Relaxed structures: Y5Ni2As

One point defect at a time was put into Y5Ni2As: As interstitial; Y interstitial. The perfect cell has 32 atoms. Its lattice was held, and the atoms relaxed.

A neutral As interstitial in Y5Ni2As (Fmmm), 32-atom cell, relaxed in r2SCAN:
33
Lattice="3.7704 3.7704 -6.4853 3.7704 3.7704 6.4853 7.5406 -7.5406 0" pbc="T T T"
Y 10.123 -1.121 -4.897
Y 4.941 1.296 -4.742
As 11.101 -3.773 -3.61
As 7.572 -0.075 -3.584
Ni 5.823 3.886 -2.947
Y 8.769 -2.546 -2.059
Y 5.089 -1.26 -2.071
Y 12.592 -1.149 -2.07
Y 2.531 1.284 -2.086
Y 10.156 1.103 -1.991
Y 6.707 2.001 -1.704
Y 4.033 3.721 -0.612
Ni 8.483 -4.71 -0.274
As 2.759 -0.986 -0.274
Ni 6.576 4.607 -0.265
Ni 6.582 -2.793 -0.155
Ni 10.362 -1.052 -0.219
Ni 4.758 0.84 -0.197
Ni 12.321 0.993 -0.247
Ni 8.626 2.785 -0.057
Y 7.535 -0.324 0.23
Y 12.513 -1.286 1.518
Y 2.667 1.456 1.464
Y 8.977 -2.718 1.606
Y 10.157 1.151 1.57
Y 6.37 2.514 1.649
Y 4.861 -1.236 1.748
As 3.889 3.756 3.095
As 7.465 0.029 3.172
Y 10.107 -1.13 4.421
Y 4.742 1.101 4.434
Y 7.466 -0.042 6.224
Y 11.266 -3.648 6.325

A neutral As interstitial in Y5Ni2As (Fmmm), 32-atom cell, relaxed in PBEsol:
33
Lattice="3.7187 3.7187 -6.4207 3.7187 3.7187 6.4207 7.4367 -7.4367 0" pbc="T T T"
Y 9.977 -1.118 -4.858
Y 4.905 1.306 -4.654
As 10.943 -3.702 -3.573
As 7.468 -0.084 -3.556
Ni 5.761 3.836 -2.897
Y 5.022 -1.252 -2.056
Y 12.401 -1.133 -2.072
Y 2.485 1.272 -2.071
Y 8.655 -2.495 -2.044
Y 9.998 1.094 -1.983
Y 6.638 1.956 -1.681
Y 3.983 3.66 -0.601
Ni 8.345 -4.633 -0.284
As 2.724 -0.964 -0.268
Ni 6.514 4.542 -0.267
Ni 6.49 -2.765 -0.162
Ni 10.238 -1.022 -0.22
Ni 4.669 0.827 -0.205
Ni 12.128 0.946 -0.24
Ni 8.503 2.774 -0.027
Y 7.434 -0.306 0.222
Y 2.608 1.451 1.445
Y 12.341 -1.289 1.517
Y 8.857 -2.67 1.583
Y 10.014 1.125 1.575
Y 6.285 2.492 1.646
Y 4.799 -1.215 1.736
As 7.366 0.01 3.14
As 3.827 3.712 3.06
Y 9.958 -1.135 4.366
Y 4.711 1.103 4.365
Y 7.36 -0.035 6.174
Y 11.104 -3.642 6.254

A neutral Y interstitial in Y5Ni2As (Fmmm), 32-atom cell, relaxed in r2SCAN:
33
Lattice="3.7704 3.7704 -6.4853 3.7704 3.7704 6.4853 7.5406 -7.5406 0" pbc="T T T"
Y 10.062 -1.248 -4.661
Y 4.772 1.002 -4.696
As 11.307 -3.675 -3.277
As 7.636 -0.004 -3.277
Y 6.099 2.328 -2.006
Y 8.774 -2.537 -1.787
Y 12.563 -1.153 -1.848
Y 10.158 1.252 -1.848
Y 5.553 -1.354 -1.658
Y 2.416 1.783 -1.658
Y 8.377 4.607 -1.703
Ni 4.515 0.745 -0.242
Y 3.71 -3.631 -0.041
Ni 10.426 -0.885 0.012
Y 0.14 -0.061 -0.041
Ni 12.305 0.994 -0.044
Ni 8.458 2.637 -0.004
Ni 6.407 4.688 -0.004
Y 11.29 -3.499 0.082
Ni 2.734 -1.036 0.088
Y 7.812 -0.02 0.082
Ni 8.509 -4.607 0.164
Ni 6.704 -2.802 0.164
Y 5.998 2.228 1.294
Y 5.006 -1.202 1.805
Y 12.622 -1.12 1.821
Y 2.568 1.236 1.805
Y 10.191 1.311 1.821
Y 8.774 -2.536 1.952
As 7.529 0.104 3.289
As 3.874 3.758 3.289
Y 6.65 2.88 3.992
Y 10.134 -1.177 4.745

A neutral Y interstitial in Y5Ni2As (Fmmm), 32-atom cell, relaxed in PBEsol:
33
Lattice="3.7187 3.7187 -6.4207 3.7187 3.7187 6.4207 7.4367 -7.4367 0" pbc="T T T"
Y 9.914 -1.241 -4.609
Y 4.707 0.988 -4.638
As 11.166 -3.618 -3.253
As 7.537 0.01 -3.253
Y 6.01 2.291 -1.982
Y 8.674 -2.481 -1.764
Y 12.389 -1.152 -1.84
Y 10.003 1.234 -1.84
Y 8.278 4.56 -1.731
Y 5.498 -1.348 -1.648
Y 2.37 1.779 -1.648
Ni 4.433 0.714 -0.246
Ni 10.294 -0.861 0.019
Ni 12.133 0.978 -0.05
Ni 8.317 2.618 -0.011
Ni 6.336 4.599 -0.011
Y 11.142 -3.459 0.108
Ni 2.683 -1.036 0.098
Y 7.696 -0.014 0.108
Ni 8.379 -4.54 0.174
Ni 6.615 -2.776 0.174
Y 5.89 2.172 1.31
Y 4.934 -1.199 1.788
Y 12.458 -1.112 1.812
Y 2.519 1.216 1.788
Y 10.043 1.303 1.812
Y 8.665 -2.49 1.951
As 7.43 0.112 3.25
As 3.83 3.712 3.25
Y 6.594 2.876 3.947
Y 9.998 -1.157 4.687
Y 7.371 0.133 6.361
Y 3.852 3.652 6.361
